Relaxed structures: Pbca HfO2(001) on P4/nmm BaHBr(001)

2 cells of HfO2(001) on 5 of BaHBr(001), with [100] along [120]; the film is strained by +1.4% and +0.3% in the plane and −0.5% along its normal. The learned potential PET-MAD placed the film on the substrate, for up to three pairs of terminations. DFT then relaxed up to 6 Å on each side of the interface, with the rest of the substrate held and the rest of the film rigid, and the same atoms of each slab alone.

The interface (30 Ba, 30 Br, 30 H, 56 Hf and 112 O atoms), relaxed in r2SCAN+rVV10:
258
Lattice="4.5178 9.0355 0 -9.0355 4.5178 0 0 0 53.76" pbc="T T F"
Br -6.778 4.52 7.327
Br -2.26 4.52 7.327
Br 2.258 4.52 7.327
Br -2.26 9.038 7.327
Br 2.258 9.038 7.327
Ba -4.517 2.261 8.5
Ba 0 2.261 8.5
Ba -4.517 6.779 8.5
Ba 0 6.779 8.5
Ba -4.517 11.296 8.5
H 0 0 9.911
H -2.264 2.257 9.912
H -4.518 4.518 9.911
H 0 4.518 9.911
H -6.782 6.775 9.912
H -2.264 6.775 9.912
H 2.254 6.775 9.912
H -4.518 9.035 9.911
H 0 9.035 9.911
H -2.264 11.293 9.912
Ba -6.781 4.521 11.329
Ba -2.264 4.521 11.329
Ba 2.254 4.521 11.329
Ba -2.264 9.038 11.329
Ba 2.254 9.038 11.329
Br -4.518 2.259 12.415
Br 0 2.259 12.415
Br -4.518 6.777 12.415
Br 0 6.777 12.415
Br -4.518 11.294 12.415
Br -6.777 4.518 14.705
Br -2.259 4.518 14.705
Br 2.259 4.518 14.705
Br -2.259 9.036 14.705
Br 2.259 9.036 14.705
Ba -4.518 2.259 15.802
Ba 0 2.259 15.802
Ba -4.518 6.777 15.802
Ba 0 6.777 15.802
Ba -4.518 11.294 15.802
H 0 0 17.229
H -2.259 2.259 17.229
H -4.518 4.518 17.229
H 0 4.518 17.229
H -6.777 6.777 17.229
H -2.259 6.777 17.229
H 2.259 6.777 17.229
H -4.518 9.036 17.229
H 0 9.036 17.229
H -2.259 11.294 17.229
Ba -6.777 4.518 18.657
Ba -2.259 4.518 18.657
Ba 2.259 4.518 18.657
Ba -2.259 9.036 18.657
Ba 2.259 9.036 18.657
Br -4.518 2.259 19.753
Br 0 2.259 19.753
Br -4.518 6.777 19.753
Br 0 6.777 19.753
Br -4.518 11.294 19.753
Br -6.777 4.518 22.044
Br -2.259 4.518 22.044
Br 2.259 4.518 22.044
Br -2.259 9.036 22.044
Br 2.259 9.036 22.044
Ba 0.005 2.204 23.104
Ba -4.543 2.299 23.106
Ba -4.48 11.306 23.13
Ba -4.521 6.782 23.174
Ba 0 6.783 23.187
H -0.025 4.34 24.489
H -2.333 6.803 24.484
H -2.278 2.257 24.587
H -4.56 4.47 24.648
H -6.789 6.66 24.612
H 2.422 6.81 24.561
H -4.474 9.127 24.631
H 0.015 9.245 24.594
H -4.475 13.513 24.738
H -2.297 11.365 24.813
Ba -6.823 8.933 25.919
Ba -2.276 4.511 25.959
Ba 2.265 9.098 26
Ba -2.188 9.06 26.123
Ba -6.737 4.577 26.304
Br 0.002 6.74 26.387
Br -4.307 6.87 26.981
Br 0.068 2.364 27.25
Br -0.027 11.26 27.428
Br -5.519 11.133 27.721
O -8.134 4.081 28.678
O -2.652 4.298 28.692
O -6.416 8.329 28.686
O -0.55 8.466 28.761
O -3.074 9.586 28.896
O 2.667 9.698 28.866
O -5.515 4.963 28.959
O 0.44 5.485 29.002
Hf -5.686 6.818 29.692
Hf -3.45 11.406 29.7
Hf -0.111 0.954 29.811
Hf -4.343 3.668 29.846
Hf -1.106 4.638 29.84
Hf 1.014 9.074 29.786
Hf 2.185 5.431 29.882
Hf -2.157 8.195 29.978
O -0.161 2.985 30.442
O -3.81 6.927 30.377
O -1.587 11.479 30.419
O 2.017 7.515 30.517
O -7.228 6.12 30.974
O -1.534 6.293 31.047
O -4.981 10.657 30.998
O 0.722 10.799 30.962
O -3.914 12.934 31.144
O -2.674 4 31.191
O -6.096 8.383 31.169
O -0.449 8.552 31.246
O -1.34 0.86 31.583
O -5.04 4.643 31.626
O 0.927 5.334 31.638
O -2.811 9.207 31.651
Hf 1.146 3.313 32.155
Hf -3.315 5.737 32.196
Hf 3.378 7.861 32.158
Hf -1.052 10.314 32.172
Hf -2.35 2.393 32.517
Hf -6.921 4.599 32.503
Hf -0.088 6.919 32.545
Hf -4.676 9.13 32.539
O -4.599 7.073 33.043
O -2.362 11.604 33.046
O -0.692 3.564 33.054
O 1.559 8.106 33.075
O -7.585 6.322 33.563
O -1.893 6.427 33.582
O -5.344 10.854 33.574
O 0.366 10.956 33.556
O -6.515 8.611 33.746
O -4.261 13.136 33.74
O -3.075 4.202 33.75
O -0.824 8.727 33.764
O -1.817 1.384 34.31
O -5.77 4.768 34.309
O 0.442 5.902 34.31
O -3.511 9.286 34.309
Hf -1.251 4.664 34.786
Hf -5.794 6.873 34.787
Hf 1.008 9.182 34.786
Hf -3.535 11.391 34.787
Hf 0.043 1.188 35.145
Hf -4.494 3.405 35.145
Hf 2.302 5.705 35.145
Hf -2.236 7.922 35.145
O 0.022 3.294 35.621
O -3.93 6.681 35.621
O 2.281 7.811 35.621
O -1.671 11.199 35.621
O -2.676 3.929 36.206
O -0.417 8.446 36.206
O -6.064 8.458 36.208
O -3.805 12.976 36.208
O -7.193 6.199 36.317
O -1.548 6.189 36.319
O -4.934 10.716 36.317
O 0.711 10.707 36.319
O -1.108 1.034 36.905
O -5.059 4.424 36.904
O 1.151 5.552 36.905
O -2.8 8.942 36.904
Hf 1.174 3.444 37.381
Hf -3.364 5.662 37.38
Hf 3.433 7.962 37.381
Hf -1.105 10.18 37.38
Hf -2.381 2.404 37.737
Hf -6.924 4.613 37.736
Hf -0.122 6.922 37.737
Hf -4.665 9.131 37.736
O -0.687 3.644 38.214
O -4.642 7.028 38.214
O 1.572 8.162 38.214
O -2.383 11.545 38.214
O -7.593 6.376 38.798
O -1.94 6.394 38.801
O -5.334 10.894 38.798
O 0.319 10.912 38.801
O -3.069 4.135 38.91
O -6.464 8.635 38.913
O -0.81 8.653 38.91
O -4.205 13.152 38.913
O -1.817 1.384 39.496
O -5.77 4.768 39.496
O 0.442 5.902 39.496
O -3.511 9.286 39.496
Hf -1.251 4.664 39.973
Hf -5.794 6.873 39.974
Hf 1.008 9.182 39.973
Hf -3.535 11.391 39.974
Hf 0.043 1.188 40.332
Hf -4.494 3.405 40.331
Hf 2.302 5.705 40.332
Hf -2.236 7.922 40.331
O 0.022 3.294 40.808
O -3.93 6.681 40.808
O 2.281 7.811 40.808
O -1.671 11.199 40.808
O -2.669 3.87 41.368
O -0.41 8.388 41.368
O -6.009 8.485 41.37
O -3.75 13.003 41.37
O -7.194 6.246 41.54
O -1.589 6.16 41.542
O 0.67 10.678 41.542
O -4.935 10.764 41.54
O -1.162 0.978 42.075
O -5.049 4.499 42.075
O 1.097 5.496 42.075
O -2.79 9.017 42.075
Hf 1.179 3.454 42.585
Hf -3.365 5.655 42.586
Hf 3.438 7.971 42.585
Hf -1.106 10.173 42.586
Hf -2.451 2.291 42.959
Hf -6.874 4.74 42.959
Hf -0.193 6.809 42.959
Hf -4.615 9.258 42.959
O -0.702 3.376 43.481
O -4.43 7.209 43.482
O 1.557 7.894 43.481
O -2.171 11.727 43.482
O -3.082 4.043 43.91
O -0.823 8.561 43.91
O -6.396 8.707 43.911
O -4.137 13.225 43.911
O -1.949 6.288 44.127
O -7.514 6.456 44.125
O 0.31 10.806 44.127
O -5.255 10.974 44.125
O -1.94 1.116 44.792
O -5.628 5.037 44.792
O 0.318 5.634 44.792
O -3.37 9.555 44.792
Hf -1.351 4.33 45.223
Hf -5.587 7.153 45.222
Hf 0.908 8.847 45.223
Hf -3.328 11.671 45.222
Hf -0.029 1.197 45.385
Hf -4.547 3.457 45.385
Hf 2.23 5.715 45.385
Hf -2.288 7.974 45.385
O -0.25 3.008 46.172
O -3.87 7.065 46.171
O 2.009 7.526 46.172
O -1.611 11.583 46.171
O -2.962 3.964 46.409
O -0.704 8.482 46.409
O -6.26 8.661 46.409
O -4.001 13.179 46.409

The strained slab of Pbca HfO2(001) alone (56 Hf and 112 O atoms), relaxed in r2SCAN+rVV10:
168
Lattice="4.5178 9.0355 0 -9.0355 4.5178 0 0 0 30.72" pbc="T T F"
O -2.779 4.136 6.516
O -6.287 8.415 6.516
O -0.52 8.653 6.516
O -4.029 12.932 6.516
O -1.88 1.023 6.771
O -5.517 5.045 6.771
O 0.379 5.541 6.771
O -3.259 9.563 6.771
Hf -1.194 4.61 7.542
Hf -5.715 6.862 7.542
Hf 1.065 9.128 7.542
Hf -3.457 11.379 7.542
Hf -0.156 0.908 7.694
Hf -4.391 3.735 7.693
Hf 2.103 5.426 7.694
Hf -2.132 8.252 7.693
O -0.107 3.031 8.133
O -3.8 6.939 8.131
O 2.152 7.549 8.132
O -1.541 11.456 8.131
O -7.268 6.118 8.807
O -1.531 6.298 8.807
O -5.009 10.636 8.807
O 0.728 10.816 8.807
O -2.658 4.028 9.009
O -6.128 8.382 9.009
O -0.399 8.546 9.009
O -3.869 12.9 9.01
O -1.307 0.859 9.444
O -5.041 4.684 9.443
O 0.952 5.377 9.444
O -2.782 9.202 9.443
Hf 1.131 3.321 9.967
Hf -3.29 5.775 9.967
Hf 3.39 7.839 9.967
Hf -1.031 10.293 9.967
Hf -2.375 2.41 10.33
Hf -6.922 4.609 10.33
Hf -0.116 6.928 10.33
Hf -4.663 9.127 10.33
O -0.695 3.579 10.841
O -4.593 7.08 10.84
O 1.564 8.097 10.841
O -2.334 11.598 10.84
O -7.592 6.331 11.379
O -1.896 6.432 11.378
O -5.333 10.849 11.379
O 0.363 10.95 11.378
O -3.074 4.205 11.552
O -6.518 8.611 11.555
O -0.815 8.723 11.552
O -4.259 13.129 11.555
O -1.814 1.386 12.111
O -5.767 4.77 12.111
O 0.445 5.904 12.111
O -3.508 9.288 12.111
Hf -1.248 4.666 12.588
Hf -5.791 6.875 12.589
Hf 1.011 9.184 12.588
Hf -3.532 11.393 12.589
Hf 0.046 1.19 12.946
Hf -4.492 3.406 12.946
Hf 2.305 5.707 12.946
Hf -2.233 7.924 12.946
O 0.025 3.296 13.422
O -3.927 6.683 13.422
O 2.284 7.814 13.422
O -1.668 11.201 13.422
O -2.673 3.93 14.007
O -0.414 8.448 14.007
O -6.061 8.46 14.009
O -3.802 12.978 14.009
O -7.19 6.201 14.118
O -1.545 6.191 14.12
O -4.931 10.718 14.118
O 0.714 10.709 14.12
O -1.105 1.036 14.706
O -5.056 4.426 14.705
O 1.154 5.554 14.706
O -2.797 8.944 14.705
Hf 1.177 3.446 15.183
Hf -3.361 5.664 15.181
Hf 3.436 7.964 15.183
Hf -1.102 10.182 15.181
Hf -2.378 2.406 15.538
Hf -6.921 4.615 15.538
Hf -0.119 6.924 15.538
Hf -4.662 9.133 15.538
O -0.684 3.646 16.016
O -4.639 7.03 16.015
O 1.574 8.164 16.016
O -2.38 11.547 16.015
O -7.59 6.378 16.6
O -1.937 6.396 16.602
O -5.331 10.896 16.6
O 0.321 10.914 16.602
O -3.066 4.137 16.712
O -6.462 8.637 16.715
O -0.807 8.655 16.712
O -4.203 13.154 16.715
O -1.814 1.386 17.298
O -5.767 4.77 17.297
O 0.445 5.904 17.298
O -3.508 9.288 17.297
Hf -1.248 4.666 17.774
Hf -5.791 6.875 17.776
Hf 1.011 9.184 17.774
Hf -3.532 11.393 17.776
Hf 0.046 1.19 18.133
Hf -4.492 3.406 18.133
Hf 2.305 5.707 18.133
Hf -2.233 7.924 18.133
O 0.025 3.296 18.609
O -3.927 6.683 18.609
O 2.284 7.814 18.609
O -1.668 11.201 18.609
O -2.666 3.872 19.17
O -0.407 8.39 19.17
O -6.006 8.487 19.171
O -3.747 13.005 19.171
O -7.191 6.248 19.341
O -1.586 6.162 19.344
O 0.673 10.68 19.344
O -4.933 10.766 19.341
O -1.159 0.98 19.877
O -5.046 4.501 19.877
O 1.1 5.498 19.877
O -2.787 9.019 19.877
Hf 1.182 3.456 20.387
Hf -3.362 5.657 20.387
Hf 3.441 7.973 20.387
Hf -1.103 10.175 20.387
Hf -2.448 2.293 20.76
Hf -6.871 4.742 20.76
Hf -0.19 6.811 20.76
Hf -4.612 9.26 20.76
O -0.699 3.378 21.283
O -4.427 7.211 21.284
O 1.56 7.896 21.283
O -2.168 11.729 21.284
O -3.079 4.045 21.711
O -0.82 8.563 21.711
O -6.393 8.709 21.712
O -4.134 13.227 21.712
O -1.946 6.29 21.928
O -7.511 6.458 21.927
O 0.313 10.808 21.928
O -5.252 10.976 21.927
O -1.938 1.118 22.593
O -5.625 5.039 22.594
O 0.321 5.636 22.593
O -3.367 9.557 22.594
Hf -1.348 4.332 23.025
Hf -5.584 7.155 23.023
Hf 0.91 8.849 23.025
Hf -3.325 11.673 23.023
Hf -0.026 1.199 23.186
Hf -4.544 3.459 23.186
Hf 2.232 5.717 23.186
Hf -2.286 7.976 23.186
O -0.247 3.01 23.973
O -3.867 7.067 23.972
O 2.012 7.528 23.973
O -1.608 11.585 23.972
O -2.959 3.966 24.211
O -0.701 8.484 24.211
O -6.257 8.663 24.21
O -3.998 13.181 24.21
